Relaxed surfaces of CdHSBr (P63mc)

Miller indices refer to the conventional cell with roughly a = 4.2 Å, c = 12.7 Å. A slab's termination, or an adsorbate's site, needn't be the most stable one. Unless it was free, the lattice is the bulk crystal's, which may come from another functional.

A (0001) slab (2 Br, 2 Cd, 2 H and 2 S atoms), relaxed in r2SCAN+rVV10 with the first 3 atoms held:
8
Lattice="4.0879 0 0 -2.044 3.5402 0 0 0 24.4894" pbc="T T F"
S 0 0 9.987
H 0 0 11.334
Br 2.044 1.18 13.155
Br 0 2.36 7.187
Cd 2.044 1.18 8.752
Cd 0 2.36 14.724
S 0 0 15.964
H 0 0 17.308
